Relaxed structures: Fm-3m Al(100) on R-3m PtTe(0001)

10 cells of Al(100) on 6 of PtTe(0001), with [010] along [1-210]; the film is strained by +3.5% and −0.4% in the plane and −1.4% along its normal. The learned potential PET-MAD placed the film on the substrate, for up to three pairs of terminations. DFT then relaxed up to 6 Å on each side of the interface, with the rest of the substrate held and the rest of the film rigid, and the same atoms of each slab alone.

The strained slab of Fm-3m Al(100) alone (Al60), relaxed in r2SCAN+rVV10:
60
Lattice="-7.92 0 0 1.98 -10.2883 0 0 0 23.04" pbc="T T F"
Al -2.947 -10.268 6.596
Al 1.013 -10.268 6.596
Al -4.927 -8.21 6.596
Al -0.967 -8.21 6.596
Al -2.947 -6.152 6.596
Al 1.013 -6.152 6.596
Al -4.927 -4.095 6.596
Al -0.967 -4.095 6.596
Al -6.907 -2.037 6.596
Al -2.947 -2.037 6.596
Al -4.927 -10.268 8.557
Al -0.967 -10.268 8.557
Al -2.947 -8.21 8.557
Al 1.013 -8.21 8.557
Al -4.927 -6.152 8.557
Al -0.967 -6.152 8.557
Al -6.907 -4.095 8.557
Al -2.947 -4.095 8.557
Al -4.927 -2.037 8.557
Al -0.967 -2.037 8.557
Al -2.947 -10.268 10.549
Al 1.013 -10.268 10.549
Al -4.927 -8.21 10.549
Al -0.967 -8.21 10.549
Al -2.947 -6.152 10.549
Al 1.013 -6.152 10.549
Al -4.927 -4.095 10.549
Al -0.967 -4.095 10.549
Al -6.907 -2.037 10.549
Al -2.947 -2.037 10.549
Al -4.927 -10.268 12.519
Al -0.967 -10.268 12.519
Al -2.947 -8.21 12.519
Al 1.013 -8.21 12.519
Al -4.927 -6.152 12.519
Al -0.967 -6.152 12.519
Al -6.907 -4.095 12.519
Al -2.947 -4.095 12.519
Al -4.927 -2.037 12.519
Al -0.967 -2.037 12.519
Al -2.945 -10.269 14.508
Al 1.015 -10.269 14.508
Al -4.926 -8.211 14.508
Al -0.965 -8.211 14.508
Al -2.945 -6.153 14.508
Al 1.014 -6.153 14.508
Al -4.926 -4.096 14.508
Al -0.965 -4.096 14.508
Al -6.905 -2.038 14.508
Al -2.946 -2.038 14.508
Al -4.925 -10.269 16.516
Al -0.965 -10.269 16.516
Al -2.945 -8.211 16.516
Al 1.015 -8.211 16.516
Al -4.925 -6.153 16.516
Al -0.965 -6.153 16.516
Al -6.905 -4.096 16.516
Al -2.945 -4.096 16.516
Al -4.925 -2.038 16.516
Al -0.965 -2.038 16.516
